Relaxed surfaces of Ta2MnFe3 (P63/mmc)

Miller indices refer to the conventional cell with roughly a = 4.8 Å, c = 7.8 Å. A slab's termination, or an adsorbate's site, needn't be the most stable one. Unless it was free, the lattice is the bulk crystal's, which may come from another functional.

A (0001) slab (6 Fe, 2 Mn and 4 Ta atoms, net moment 6.4 μB), relaxed in r2SCAN with the first 6 atoms held:
12
Lattice="4.8403 0 0 -2.4202 4.1918 0 0 0 21.3876" pbc="T T F"
Fe 1.223 0.706 6.254
Fe 3.617 0.706 6.254
Fe 2.42 2.78 6.254
Ta 0 2.795 7.702
Mn 0 0 8.24
Ta 2.42 1.397 8.676
Fe 0 1.425 10.198
Fe -1.186 3.479 10.198
Fe 1.186 3.479 10.198
Ta 2.42 1.397 11.606
Mn 0 0 12.371
Ta 0 2.795 12.479

A (0001) slab (6 Fe, 2 Mn and 4 Ta atoms, net moment 6.4 μB), relaxed in r2SCAN with the first 6 atoms held:
12
Lattice="4.8403 0 0 -2.4202 4.1918 0 0 0 21.3876" pbc="T T F"
Ta 0 2.795 6.408
Mn 0 0 6.525
Ta 2.42 1.397 7.284
Fe 0 1.436 8.693
Fe -1.176 3.474 8.693
Fe 1.176 3.474 8.693
Ta 2.42 1.397 10.171
Mn 0 0 10.655
Ta 0 2.795 11.235
Fe 1.224 0.707 12.636
Fe 3.616 0.707 12.636
Fe 2.42 2.778 12.636

A (0001) slab with Cl added as an adsorbate (1 Cl, 18 Fe, 6 Mn and 12 Ta atoms, net moment 19.4 μB), relaxed in r2SCAN with the first 18 atoms held:
37
Lattice="0 8.3837 0 -7.2605 4.1918 0 0 0 21.3876" pbc="T T F"
Ta -4.84 2.795 6.408
Ta 0 2.795 6.408
Ta -2.42 6.986 6.408
Mn 0 0 6.525
Mn -2.42 4.192 6.525
Mn -4.84 8.384 6.525
Ta -2.42 1.397 7.284
Ta -4.84 5.589 7.284
Ta 0 5.589 7.284
Fe 0 1.436 8.693
Fe -6.016 3.474 8.693
Fe -3.664 3.474 8.693
Fe -1.176 3.474 8.693
Fe -2.42 5.628 8.693
Fe -6.084 7.665 8.693
Fe -3.596 7.665 8.693
Fe -1.244 7.665 8.693
Fe -4.84 9.82 8.693
Ta -2.413 1.393 10.194
Ta -4.847 5.585 10.194
Ta 0 5.597 10.194
Mn -2.42 4.192 10.638
Mn -4.84 8.384 10.638
Mn 0 0 10.666
Ta -4.844 2.797 11.225
Ta 0 2.79 11.225
Ta -2.416 6.989 11.225
Fe -2.433 2.782 12.622
Fe -3.634 4.908 12.623
Fe -1.193 4.885 12.622
Fe -4.827 6.974 12.622
Fe -6.068 9.077 12.622
Fe -3.626 9.1 12.622
Fe -1.243 0.718 12.689
Fe -6.017 4.91 12.689
Fe 0 6.948 12.689
Cl 0 0 14.585

A (0001) slab with Cl added as an adsorbate (1 Cl, 18 Fe, 6 Mn and 12 Ta atoms, net moment 18.3 μB), relaxed in r2SCAN with the first 18 atoms held:
37
Lattice="0 8.3837 0 -7.2605 4.1918 0 0 0 21.3876" pbc="T T F"
Fe -1.223 0.706 6.254
Fe -2.42 2.78 6.254
Fe -6.038 4.898 6.254
Fe -3.643 4.898 6.254
Fe -1.197 4.898 6.254
Fe -4.84 6.972 6.254
Fe 0 6.972 6.254
Fe -6.063 9.09 6.254
Fe -3.617 9.09 6.254
Ta -4.84 2.795 7.702
Ta 0 2.795 7.702
Ta -2.42 6.986 7.702
Mn 0 0 8.24
Mn -2.42 4.192 8.24
Mn -4.84 8.384 8.24
Ta -2.42 1.397 8.676
Ta -4.84 5.589 8.676
Ta 0 5.589 8.676
Fe -0.001 1.417 10.222
Fe -6.021 3.476 10.222
Fe -3.657 3.471 10.206
Fe -1.19 3.473 10.193
Fe -2.42 5.617 10.195
Fe -6.074 7.671 10.195
Fe -3.603 7.678 10.193
Fe -1.227 7.676 10.222
Fe -4.835 9.815 10.206
Ta -2.423 1.399 11.609
Ta -4.83 5.606 11.556
Ta -0.009 5.572 11.556
Mn -0.008 0.005 12.437
Mn -2.439 4.177 12.367
Mn -4.837 8.407 12.367
Ta -0.009 2.84 12.477
Ta -2.464 6.972 12.477
Ta -4.876 2.815 12.564
Cl -6.182 3.569 14.508

A (0001) slab with Cl added as an adsorbate (1 Cl, 18 Fe, 6 Mn and 12 Ta atoms, net moment 18.2 μB), relaxed in r2SCAN with the first 18 atoms held:
37
Lattice="0 8.3837 0 -7.2605 4.1918 0 0 0 21.3876" pbc="T T F"
Ta -4.84 2.795 6.408
Ta 0 2.795 6.408
Ta -2.42 6.986 6.408
Mn 0 0 6.525
Mn -2.42 4.192 6.525
Mn -4.84 8.384 6.525
Ta -2.42 1.397 7.284
Ta -4.84 5.589 7.284
Ta 0 5.589 7.284
Fe 0 1.436 8.693
Fe -6.016 3.474 8.693
Fe -3.664 3.474 8.693
Fe -1.176 3.474 8.693
Fe -2.42 5.628 8.693
Fe -6.084 7.665 8.693
Fe -3.596 7.665 8.693
Fe -1.244 7.665 8.693
Fe -4.84 9.82 8.693
Ta -2.42 1.397 10.165
Ta -4.841 5.589 10.193
Ta 0 5.589 10.165
Mn -7.239 4.204 10.659
Mn -2.442 4.204 10.66
Mn -4.841 8.358 10.66
Ta -0.003 2.796 11.228
Ta -2.418 6.987 11.228
Ta -4.841 11.175 11.228
Fe -2.412 2.772 12.62
Fe -1.188 4.893 12.62
Fe -0.01 6.964 12.62
Fe -6.066 9.1 12.62
Fe -3.617 9.1 12.62
Fe -1.234 9.085 12.62
Fe -6.067 4.881 12.678
Fe -3.615 4.881 12.678
Fe -4.841 7.004 12.678
Cl -4.841 5.589 14.534
